Relaxed structures: Pnma LaScO3(001) on Pn-3m Cu2O(110)

1 cell of LaScO3(001) on 2 of Cu2O(110), with [100] along [1-10]; the film is strained by +4.9% and +3.6% in the plane and −3.1% along its normal. The learned potential PET-MAD placed the film on the substrate, for up to three pairs of terminations. DFT then relaxed up to 6 Å on each side of the interface, with the rest of the substrate held and the rest of the film rigid, and the same atoms of each slab alone.

The interface (64 Cu, 14 La, 74 O and 14 Sc atoms), relaxed in r2SCAN+rVV10:
166
Lattice="0 5.996 0 -8.4796 0 0 0 0 56" pbc="T T F"
Cu -6.662 3.002 7.136
Cu -2.422 3.002 7.136
O -6.235 0.005 7.818
O -1.995 0.005 7.818
O -8.43 3.002 7.789
O -4.191 3.002 7.789
Cu -5.117 1.411 7.947
Cu -0.877 1.411 7.947
Cu -5.115 4.595 7.951
Cu -0.875 4.595 7.951
Cu -7.337 0.005 9.265
Cu -3.097 0.005 9.265
Cu -7.556 2.997 9.452
Cu -3.316 2.997 9.452
O -8.429 0.005 10.765
O -4.189 0.005 10.765
Cu -5.24 1.518 10.808
Cu -1 1.518 10.808
O -6.327 3.004 10.832
O -2.087 3.004 10.832
Cu -5.236 4.486 10.803
Cu -0.996 4.486 10.803
Cu -7.42 0 12.287
Cu -3.18 0 12.287
Cu -7.42 2.998 12.287
Cu -3.18 2.998 12.287
O -6.36 0 13.786
O -2.12 0 13.786
Cu -5.3 1.499 13.786
Cu -1.06 1.499 13.786
O -4.24 2.998 13.786
O 0 2.998 13.786
Cu -5.3 4.497 13.786
Cu -1.06 4.497 13.786
Cu -7.42 0 15.285
Cu -3.18 0 15.285
Cu -7.42 2.998 15.285
Cu -3.18 2.998 15.285
O -4.24 0 16.784
O 0 0 16.784
Cu -5.3 1.499 16.784
Cu -1.06 1.499 16.784
O -6.36 2.998 16.784
O -2.12 2.998 16.784
Cu -5.3 4.497 16.784
Cu -1.06 4.497 16.784
Cu -7.42 0 18.283
Cu -3.18 0 18.283
Cu -7.42 2.998 18.283
Cu -3.18 2.998 18.283
O -6.36 0 19.782
O -2.12 0 19.782
Cu -5.3 1.499 19.782
Cu -1.06 1.499 19.782
O -4.24 2.998 19.782
O 0 2.998 19.782
Cu -5.3 4.497 19.782
Cu -1.06 4.497 19.782
Cu -7.42 0 21.281
Cu -3.18 0 21.281
Cu -7.42 2.998 21.281
Cu -3.18 2.998 21.281
O -4.24 0 22.78
O 0 0 22.78
Cu -5.3 1.499 22.78
Cu -1.06 1.499 22.78
O -6.36 2.998 22.78
O -2.12 2.998 22.78
Cu -5.3 4.497 22.78
Cu -1.06 4.497 22.78
Cu -7.42 0 24.279
Cu -3.18 0 24.279
Cu -7.42 2.998 24.279
Cu -3.18 2.998 24.279
O -1.984 0.062 25.658
Cu -5.283 1.446 25.706
Cu -0.968 1.58 25.72
Cu -5.307 4.432 25.743
O -4.215 2.944 25.788
Cu -0.964 4.542 25.78
O -6.361 5.948 25.761
O -8.38 3.058 25.851
Cu -3.216 5.952 26.995
Cu -7.594 0.082 27.137
Cu -3.359 2.998 27.429
Cu -7.528 2.917 27.484
O -4.553 5.826 28.217
Cu -5.522 4.208 28.513
O -0.258 0.18 28.602
Cu -5.578 1.341 28.557
Cu -1.356 1.649 28.717
Cu -1.383 4.641 28.672
O -2.45 3.097 29.031
O -6.621 2.746 29.075
Cu -3.416 0.277 29.619
Cu -7.236 5.722 29.653
O -5.872 4.894 30.693
O -0.804 4.543 30.911
La -3.044 3.61 31.332
O -3.156 0.212 31.45
La -7.42 3.238 31.453
Sc -1.024 0.343 31.764
Sc -5.327 0.46 31.795
O -7.451 0.842 32.113
O -4.892 2.434 32.509
O -1.525 2.318 32.611
O -5.022 5.482 33.457
O -1.342 5.471 33.494
O -7.416 3.743 33.807
La -3.156 0.886 34.257
Sc -1.04 3.537 34.325
Sc -5.298 3.551 34.305
La -7.417 0.185 34.501
O -3.178 3.322 34.839
O -5.733 1.791 35.457
O -0.604 1.791 35.471
O -0.566 4.745 35.979
O -5.785 4.758 35.972
O -3.162 0.285 36.541
La -7.411 3.197 36.977
Sc -5.283 0.512 37.09
Sc -1.042 0.511 37.093
La -3.162 3.825 37.207
O -7.413 0.734 37.642
O -4.793 2.27 38.213
O -1.528 2.275 38.206
O -4.788 5.265 38.717
O -1.524 5.273 38.727
O -7.412 3.728 39.289
La -3.159 0.829 39.724
Sc -5.287 3.511 39.84
Sc -1.046 3.512 39.838
La -7.408 0.198 39.954
O -3.162 3.283 40.391
O -0.566 1.747 40.953
O -5.777 1.756 40.959
O -0.566 4.745 41.475
O -5.785 4.758 41.468
O -3.162 0.285 42.036
La -7.411 3.197 42.472
Sc -5.283 0.512 42.586
Sc -1.042 0.511 42.589
La -3.162 3.825 42.703
O -7.413 0.734 43.138
O -4.793 2.27 43.709
O -1.528 2.275 43.702
O -4.777 5.24 44.201
O -1.553 5.242 44.208
O -7.406 3.712 44.819
La -3.164 0.833 45.201
Sc -5.286 3.521 45.334
Sc -1.044 3.52 45.333
La -7.407 0.144 45.493
O -3.165 3.257 45.899
O -5.597 1.633 46.253
O -0.741 1.629 46.252
O -5.753 4.724 47.016
O -0.579 4.72 47.019
O -3.165 0.232 47.748
Sc -5.293 0.708 47.961
Sc -1.037 0.706 47.963
La -7.404 3.192 48.104
O -7.405 0.821 48.215
La -3.163 3.604 48.154
O -5.088 2.5 48.863
O -1.24 2.498 48.865

The strained slab of Pnma LaScO3(001) alone (14 La, 42 O and 14 Sc atoms), relaxed in r2SCAN+rVV10:
70
Lattice="0 5.996 0 -8.4796 0 0 0 0 32" pbc="T T F"
O -5.476 4.536 6.98
O -0.849 4.534 6.982
O -3.162 0.213 7.645
La -7.4 3.402 7.686
La -3.162 3.831 7.755
Sc -5.271 0.326 7.882
Sc -1.052 0.325 7.882
O -7.402 0.784 8.112
O -4.843 2.305 8.808
O -1.486 2.303 8.807
O -4.989 5.404 9.598
O -1.333 5.404 9.599
O -7.403 3.748 9.95
La -3.16 0.878 10.358
Sc -5.285 3.506 10.504
Sc -1.039 3.505 10.503
La -7.401 0.199 10.627
O -3.164 3.324 10.987
O -5.764 1.779 11.632
O -0.559 1.775 11.627
O -0.56 4.742 12.141
O -5.78 4.755 12.134
O -3.156 0.282 12.703
La -7.405 3.194 13.139
Sc -5.278 0.509 13.252
Sc -1.037 0.508 13.255
La -3.157 3.822 13.37
O -7.408 0.731 13.805
O -4.787 2.268 14.375
O -1.522 2.272 14.368
O -4.783 5.262 14.88
O -1.519 5.27 14.889
O -7.407 3.725 15.451
La -3.154 0.826 15.886
Sc -5.281 3.508 16.002
Sc -1.04 3.509 16
La -7.403 0.196 16.116
O -3.157 3.28 16.553
O -0.56 1.744 17.115
O -5.772 1.753 17.121
O -0.56 4.742 17.637
O -5.78 4.755 17.63
O -3.156 0.282 18.199
La -7.405 3.194 18.634
Sc -5.278 0.509 18.748
Sc -1.037 0.508 18.751
La -3.157 3.822 18.865
O -7.408 0.731 19.3
O -4.787 2.268 19.871
O -1.522 2.272 19.864
O -4.771 5.237 20.364
O -1.548 5.239 20.371
O -7.401 3.709 20.982
La -3.159 0.831 21.363
Sc -5.281 3.518 21.496
Sc -1.039 3.517 21.495
La -7.402 0.141 21.655
O -3.16 3.254 22.061
O -5.592 1.63 22.415
O -0.735 1.626 22.414
O -5.748 4.721 23.179
O -0.574 4.718 23.181
O -3.16 0.229 23.91
Sc -5.288 0.705 24.123
Sc -1.032 0.703 24.125
La -7.398 3.189 24.267
La -3.158 3.602 24.317
O -7.399 0.818 24.378
O -5.083 2.497 25.025
O -1.235 2.495 25.027

The interface (64 Cu, 14 La, 74 O and 14 Sc atoms), relaxed in r2SCAN+rVV10:
166
Lattice="0 5.996 0 -8.4796 0 0 0 0 56" pbc="T T F"
Cu -6.662 3.002 7.089
Cu -2.422 3.002 7.089
O -8.43 3.002 7.742
O -4.191 3.002 7.742
O -6.235 0.005 7.771
O -1.995 0.005 7.771
Cu -5.117 1.411 7.9
Cu -0.877 1.411 7.9
Cu -5.115 4.595 7.904
Cu -0.875 4.595 7.904
Cu -7.337 0.005 9.218
Cu -3.097 0.005 9.218
Cu -7.556 2.997 9.405
Cu -3.316 2.997 9.405
O -8.429 0.005 10.718
O -4.189 0.005 10.718
Cu -5.24 1.518 10.761
Cu -1 1.518 10.761
O -6.327 3.004 10.785
O -2.087 3.004 10.785
Cu -5.236 4.486 10.756
Cu -0.996 4.486 10.756
Cu -7.42 0 12.24
Cu -3.18 0 12.24
Cu -7.42 2.998 12.24
Cu -3.18 2.998 12.24
O -6.36 0 13.739
O -2.12 0 13.739
Cu -5.3 1.499 13.739
Cu -1.06 1.499 13.739
O -4.24 2.998 13.739
O 0 2.998 13.739
Cu -5.3 4.497 13.739
Cu -1.06 4.497 13.739
Cu -7.42 0 15.238
Cu -3.18 0 15.238
Cu -7.42 2.998 15.238
Cu -3.18 2.998 15.238
O -4.24 0 16.737
O 0 0 16.737
Cu -5.3 1.499 16.737
Cu -1.06 1.499 16.737
O -6.36 2.998 16.737
O -2.12 2.998 16.737
Cu -5.3 4.497 16.737
Cu -1.06 4.497 16.737
Cu -7.42 0 18.236
Cu -3.18 0 18.236
Cu -7.42 2.998 18.236
Cu -3.18 2.998 18.236
O -6.36 0 19.735
O -2.12 0 19.735
Cu -5.3 1.499 19.735
Cu -1.06 1.499 19.735
O -4.24 2.998 19.735
O 0 2.998 19.735
Cu -5.3 4.497 19.735
Cu -1.06 4.497 19.735
Cu -7.42 0 21.234
Cu -3.18 0 21.234
Cu -7.42 2.998 21.234
Cu -3.18 2.998 21.234
O -4.24 0 22.733
O 0 0 22.733
Cu -5.3 1.499 22.733
Cu -1.06 1.499 22.733
O -6.36 2.998 22.733
O -2.12 2.998 22.733
Cu -5.3 4.497 22.733
Cu -1.06 4.497 22.733
Cu -7.42 0 24.232
Cu -3.18 0 24.232
Cu -7.42 2.998 24.232
Cu -3.18 2.998 24.232
O -1.969 0.066 25.59
O -6.166 5.937 25.561
Cu -5.125 1.456 25.68
Cu -0.944 1.61 25.66
Cu -5.157 4.392 25.664
Cu -0.915 4.546 25.663
O -4.046 2.93 25.877
O -8.306 3.074 25.863
Cu -7.508 0.155 26.792
Cu -3.274 5.853 26.87
Cu -7.511 2.944 27.573
Cu -3.248 3.026 27.582
O -0.365 0.242 28.079
O -4.565 5.694 28.207
Cu -5.584 1.241 28.522
Cu -1.345 4.68 28.47
Cu -1.224 1.841 28.572
Cu -5.459 4.08 28.589
Cu -7.487 5.583 29.145
O -6.56 2.658 29.184
O -2.294 3.274 29.204
Cu -3.211 0.294 29.299
O -2.22 0.868 30.694
O -6.689 5.023 30.667
Sc -2.543 2.78 31.385
Sc -6.673 3.045 31.442
O -4.641 2.498 31.541
La -0.459 5.673 31.687
La -4.837 0.084 31.767
O -0.409 3.253 31.87
O -2.953 4.677 32.552
O -6.862 1.229 32.7
O -6.223 4.266 33.034
O -2.579 1.779 33.236
O -0.477 5.91 33.959
La -4.406 3.149 34.113
La -0.442 2.599 34.277
Sc -6.839 5.809 34.341
Sc -2.551 5.926 34.293
O -4.679 5.936 34.646
O -2.246 4.089 35.328
O -7.387 4.186 35.508
O -2.091 1.149 35.899
O -7.311 1.162 35.892
O -4.687 2.686 36.46
La -0.456 5.597 36.896
Sc -6.808 2.912 37.01
Sc -2.567 2.911 37.013
La -4.688 0.229 37.127
O -0.459 3.134 37.562
O -6.318 4.671 38.133
O -3.053 4.675 38.126
O -6.313 1.669 38.637
O -3.05 1.677 38.647
O -0.458 0.133 39.209
La -4.685 3.229 39.643
Sc -6.812 5.911 39.76
Sc -2.571 5.912 39.757
La -0.454 2.599 39.873
O -4.688 5.683 40.311
O -2.091 4.147 40.873
O -7.302 4.156 40.879
O -2.091 1.149 41.395
O -7.311 1.162 41.388
O -4.687 2.686 41.956
La -0.456 5.597 42.392
Sc -6.808 2.912 42.506
Sc -2.567 2.911 42.509
La -4.688 0.229 42.623
O -0.459 3.134 43.058
O -6.318 4.671 43.628
O -3.053 4.675 43.622
O -6.24 1.653 44.084
O -3.036 1.694 44.17
O -0.501 0.072 44.68
La -4.665 3.236 45.194
Sc -6.822 5.904 45.228
Sc -2.543 5.938 45.243
La -0.5 2.68 45.358
O -4.69 5.702 45.813
O -2.278 4.046 46.24
O -7.218 4.303 46.521
O -7.509 1.329 46.557
O -2.166 1.093 47.021
O -4.687 2.643 47.671
Sc -6.919 2.501 48.005
Sc -2.479 3.15 47.991
La -0.309 5.644 48.014
La -4.46 0.161 48.056
O -0.4 3.171 48.333
O -6.688 0.718 48.922
O -2.689 4.906 48.872

The strained slab of Pnma LaScO3(001) alone (14 La, 42 O and 14 Sc atoms), relaxed in r2SCAN+rVV10:
70
Lattice="0 5.996 0 -8.4796 0 0 0 0 32" pbc="T T F"
O -2.403 0.879 6.886
O -6.874 5.055 6.852
O -4.712 2.594 7.44
La -0.638 5.617 7.697
La -4.803 0.13 7.774
Sc -2.631 2.629 7.768
Sc -6.665 3.262 7.77
O -0.427 3.138 8.091
O -2.956 4.675 8.738
O -6.438 1.493 9.232
O -6.084 4.449 9.215
O -2.832 1.72 9.511
O -0.431 0.047 9.965
La -4.589 3.104 10.409
Sc -2.567 5.841 10.513
Sc -6.78 5.871 10.537
La -0.439 2.543 10.556
O -4.62 5.741 11.054
O -2.11 4.068 11.578
O -7.338 4.114 11.671
O -7.283 1.11 12.135
O -2.063 1.098 12.142
O -4.659 2.634 12.703
La -0.428 5.546 13.139
Sc -6.78 2.86 13.253
Sc -2.539 2.86 13.256
La -4.66 0.177 13.37
O -0.431 3.082 13.805
O -6.29 4.619 14.375
O -3.025 4.623 14.368
O -6.285 1.617 14.88
O -3.022 1.626 14.889
O -0.43 0.081 15.452
La -4.657 3.177 15.886
Sc -6.784 5.86 16.002
Sc -2.543 5.86 16
La -0.426 2.547 16.116
O -4.66 5.631 16.554
O -7.274 4.104 17.121
O -2.063 4.096 17.116
O -7.283 1.11 17.631
O -2.063 1.098 17.637
O -4.659 2.634 18.199
La -0.428 5.546 18.635
Sc -6.78 2.86 18.748
Sc -2.539 2.86 18.751
La -4.66 0.177 18.866
O -0.431 3.082 19.301
O -6.29 4.619 19.871
O -3.025 4.623 19.864
O -6.212 1.601 20.326
O -3.008 1.643 20.413
O -0.473 0.021 20.923
La -4.637 3.184 21.436
Sc -6.794 5.852 21.47
Sc -2.515 5.886 21.486
La -0.472 2.629 21.601
O -4.662 5.65 22.055
O -2.25 3.994 22.483
O -7.481 1.277 22.799
O -7.19 4.252 22.764
O -2.138 1.041 23.264
O -4.659 2.591 23.914
Sc -6.891 2.449 24.248
Sc -2.451 3.098 24.233
La -4.432 0.109 24.298
La -0.281 5.592 24.256
O -0.372 3.119 24.576
O -2.661 4.855 25.114
O -6.66 0.666 25.164
